Relaxed structures: amorphous Zn51Ge29W20 oxide

A learned potential made each cell by melting and quenching, and DFT then relaxed it at 0 K.

A cell of the glass, with its volume free (Ge10O63W8Zn19), relaxed in r2SCAN+rVV10:
100
Lattice="10.9743 0 0 0 10.9743 0 0 0 10.9743" pbc="T T T"
O 9.99 5.39 0.134
Ge 0.717 5.515 0.49
Ge 7.161 10.161 0.503
O 8.045 3.226 1.002
O 4.204 5.58 0.964
O 9.619 7.99 1.039
O 7.591 0.76 1.066
W 1.383 2.377 1.245
O 1.267 9.2 1.152
O 3.729 10.269 1.429
Zn 9.366 4.466 1.744
O 10.858 3.126 1.801
O 6.944 9.03 1.831
O 2.811 3.041 2.04
O 1.29 0.755 2.137
O 0.801 6.011 2.202
Zn 0.261 7.983 2.438
Ge 2.269 10.241 2.406
Zn 7.091 2.095 2.463
Zn 4.187 4.326 2.527
Zn 8.224 7.668 2.473
O 5.393 0.992 2.749
Zn 5.333 9.829 2.655
O 6.067 3.876 2.769
O 8.42 5.66 2.89
O 4.315 8.355 3.372
O 8.707 2.315 3.609
O 1.484 9.186 3.589
Ge 6.976 5.068 3.678
O 3.313 5.743 3.683
O 9.715 8.174 3.651
O 6.098 6.595 3.765
O 3.307 0.005 3.955
Zn 1.244 5.224 3.976
W 4.579 1.383 4.345
O 3.933 3.032 4.344
O 10.941 3.689 4.362
W 4.342 6.972 4.493
O 6.411 9.906 4.617
W 9.948 2.321 4.9
O 6.256 1.478 5.128
Ge 10.073 7.544 5.218
Zn 2.472 9.497 5.164
O 0.43 1.137 5.321
O 7.149 4.37 5.293
O 0.566 6.574 5.286
O 8.747 0.498 5.509
O 3.338 7.865 5.737
O 2.101 4.752 5.818
O 8.68 6.643 5.837
W 7.145 10.85 5.917
O 3.903 1.124 6.13
O 5.025 6.074 6.099
O 9.307 2.998 6.391
Zn 3.292 3.344 6.374
O 10.18 8.731 6.505
Ge 6.098 4.825 6.682
Zn 8.894 4.873 6.657
Ge 1.169 0.946 6.914
O 2.257 10.427 6.898
O 7.538 9.463 7.139
O 5.052 3.511 7.183
W 1.283 5.749 7.164
O 6.039 0.499 7.395
Zn 8.528 7.842 7.386
O 1.922 2.39 7.511
Ge 4.114 10.962 7.476
O 10.596 5.328 7.588
O 4.714 9.33 7.648
O 1.647 7.484 7.726
Zn 0.58 9.2 7.696
O 7.326 5.187 7.857
O 0.03 0.192 7.994
Zn 3.558 7.89 8.12
O 2.225 4.894 8.399
Zn 5.47 2.25 8.637
Zn 6.436 9.831 8.691
O 3.935 0.909 8.97
O 4.5 6.557 9.187
O 8.882 7.219 9.166
Zn 2.43 3.119 9.341
O 9.027 3.453 9.455
O 6.998 1.636 9.596
O 2.787 9.215 9.629
Zn 8.513 5.34 9.658
O 0.028 9.085 9.74
Zn 0.326 0.385 9.836
O 4.435 3.626 9.86
O 8.279 9.698 10.149
W 4.969 5.302 10.365
Ge 9.424 8.372 10.358
O 5.744 10.023 10.441
W 8.426 2.183 10.54
O 1.539 6.761 10.524
Zn 3.89 10.64 10.527
O 1.737 1.535 10.557
O 6.721 5.363 10.608
Ge 1.556 8.489 10.573
O 9.862 1.122 10.75
O 1.516 4.013 10.964

A cell of the glass, with its volume free (Ge11O65W8Zn19), relaxed in r2SCAN+rVV10:
103
Lattice="11.1852 0 0 0 11.1852 0 0 0 11.1852" pbc="T T T"
O 9.926 7.784 0.147
O 9.599 4.459 0.239
O 2.535 1.811 0.266
O 5.986 0.403 0.439
O 7.017 7.44 0.382
Zn 5.996 9.526 0.374
O 7.932 2.282 0.54
Zn 0.7 8.661 0.539
W 4.57 1.524 0.611
O 0.656 5.737 0.788
O 7.963 9.855 0.827
W 2.763 6.273 0.93
Ge 1.961 0.307 1.023
Ge 8.449 8.227 1.122
Zn 6.193 5.871 1.188
O 4.437 6.58 1.342
O 3.639 0.13 1.597
Zn 7.641 0.479 1.551
O 5.011 2.743 1.747
O 2.013 7.973 2.017
O 10.572 9.544 2.013
O 5.396 9.012 2.174
O 0.948 0.63 2.441
O 9.353 0.833 2.386
Zn 0.254 5.437 2.642
O 2.322 5.448 2.572
O 8.652 7.511 2.685
O 0.212 3.461 2.819
O 6.71 5.093 2.862
W 10.582 10.974 3.051
O 6.776 10.99 3.243
Ge 1.594 7.961 3.707
O 0.087 7.019 3.785
W 5.67 9.699 3.791
Zn 7.491 6.572 3.983
Ge 5.984 4.104 4.121
O 1.184 9.693 4.096
Zn 9.759 8.231 4.17
O 3.761 9.519 4.185
O 2.827 1.144 4.324
O 6.307 2.44 4.426
Zn 2.771 5.087 4.379
W 0.024 3.075 4.539
O 4.279 4.042 4.546
O 9.727 10.144 4.52
O 6.546 8.292 4.559
O 10.871 1.256 4.685
Ge 2.559 10.696 4.691
O 9.861 4.214 4.806
O 2.469 7.001 5.016
Zn 4.205 2.162 5.075
O 1.553 3.719 5.219
O 6.542 5.315 5.348
O 8.814 7.148 5.462
O 5.621 10.706 5.494
Zn 6.653 1.124 5.811
Zn 9.698 0.22 6.063
Zn 9.937 5.772 6.071
Zn 7.466 8.344 6.301
O 8.371 1.636 6.525
O 0.625 8.393 6.507
O 2.33 10.666 6.494
Ge 1.628 6.971 6.668
O 0.534 5.629 6.769
O 4.868 1.556 6.868
O 8.09 10.11 6.903
O 10.751 2.92 6.998
Zn 4.413 10.868 7.009
O 8.482 4.655 7.066
Ge 6.815 5.367 7.089
Ge 9.059 2.991 7.374
Ge 1.01 9.85 7.439
O 6.727 7.05 7.515
O 10.717 10.733 7.583
Zn 1.05 3.942 7.747
O 2.837 6.929 7.897
O 5.646 4.516 8.047
O 4.399 9.276 7.988
Zn 4.676 2.8 8.238
O 2.915 3.799 8.284
W 8.669 9.951 8.636
Zn 3.91 5.434 8.696
O 9.864 8.487 8.743
O 1.862 9.314 8.864
O 8.432 2.981 9.06
O 11.04 6.042 9.383
W 3.537 8.489 9.351
O 7.244 9.187 9.389
O 8.857 0.258 9.459
Zn 6.651 7.203 9.543
O 8.27 6.027 9.556
O 4.683 7.01 9.592
Ge 9.654 7.038 9.72
O 0.586 3.469 9.783
O 4.621 2.298 10.123
Zn 2.518 3.179 10.131
O 4.273 9.479 10.613
W 8.094 3.677 10.714
Ge 0.013 4.825 10.653
O 2.276 7.569 10.79
O 3.022 4.941 10.925
O 6.574 4.533 10.988
O 1.181 10.408 11.174

A cell of the glass, with its volume free (Ge11O65W8Zn19), relaxed in r2SCAN+rVV10:
103
Lattice="11.177 0 0 0 11.177 0 0 0 11.177" pbc="T T T"
O 10.72 3.021 0.072
O 8.921 7.391 0.349
O 1.319 10.766 0.263
O 3.315 3.413 0.509
W 1.563 3.508 0.529
Zn 9.071 4.041 0.493
O 8.04 2.436 0.554
O 4.284 8.393 0.734
O 5.346 1.208 0.905
W 2.914 9.532 0.876
Zn 10.292 8.764 0.952
Zn 4.671 6.528 1.08
O 9.811 10.738 1.088
O 6.611 6.085 1.422
O 1.413 1.879 1.483
Zn 7.785 10.389 1.574
Zn 4.837 3.719 1.673
W 0.064 0.586 1.807
O 1.114 4.625 1.802
O 1.765 8.514 1.922
O 9.312 5.291 1.958
W 8.093 6.781 2.02
O 3.515 10.622 2.127
O 7.796 8.588 2.229
O 4.17 5.352 2.446
O 10.21 1.773 2.648
Zn 4.841 0.678 2.742
O 10.409 8.123 2.788
O 6.564 11.007 3.011
O 0.675 10.795 3.065
Zn 10.886 5.154 3.164
O 4.724 2.532 3.313
Ge 0.896 8.089 3.425
Zn 2.771 5.406 3.715
O 1.127 6.373 3.758
O 8.104 6.639 3.872
Zn 9.581 2.415 4.296
Zn 9.009 8.508 4.272
Ge 7.557 0.2 4.404
O 1.274 3.583 4.365
O 7.769 1.932 4.496
O 8.951 10.392 4.467
O 9.989 4.288 4.72
Ge 4.743 3.433 4.814
O 1.333 8.884 4.877
Zn 8.196 4.992 4.968
O 6.351 4.09 5.226
O 3.615 4.629 5.274
O 4.405 9.7 5.625
W 0.559 3.545 5.945
O 10.643 2.043 6.009
O 4.955 6.998 5.984
O 9.749 7.898 6.001
O 6.786 0.154 6.051
O 4.724 2.275 6.286
Zn 6.812 2.309 6.336
Zn 0.498 8.1 6.297
O 7.143 8.513 6.465
O 0.591 5.259 6.632
Zn 5.731 5.422 6.62
O 7.733 5.805 6.671
W 5.004 8.592 6.781
O 1.961 2.761 6.864
Ge 8.673 7.192 7.18
Ge 7.4 10.119 7.199
Zn 9.432 1.302 7.385
O 8.23 2.768 7.431
Ge 3.51 2.381 7.606
O 8.865 10.629 7.897
O 9.82 5.991 8.104
O 0.593 7.698 8.115
O 3.767 8.427 8.068
O 5.948 9.823 8.178
O 3.333 0.792 8.341
O 11.018 3.705 8.343
Zn 8.083 4.405 8.322
O 6.078 4.71 8.361
O 2.293 5.914 8.361
W 0.593 5.565 8.665
O 1.181 10.422 8.672
O 8.273 7.784 8.833
O 3.72 3.517 8.887
Zn 4.927 11.094 9.118
O 6.113 1.508 9.233
O 10.027 1.16 9.253
Ge 0.753 8.876 9.412
Zn 3.342 7.178 9.462
Ge 11.024 2.484 9.608
Ge 5.016 4.402 9.701
Ge 2.119 0.26 9.766
O 1.528 1.938 9.933
Ge 9.214 6.655 9.894
Zn 9.227 10.672 9.935
O 8.466 5.06 10.135
O 1.325 4.54 10.169
O 11.008 6.445 10.182
O 10.404 9.128 10.218
O 4.428 5.915 10.392
O 2.083 8.348 10.445
O 3.586 10.669 10.496
O 7.483 11.066 10.925
W 6.65 1.61 10.968
O 5.839 3.557 11.02
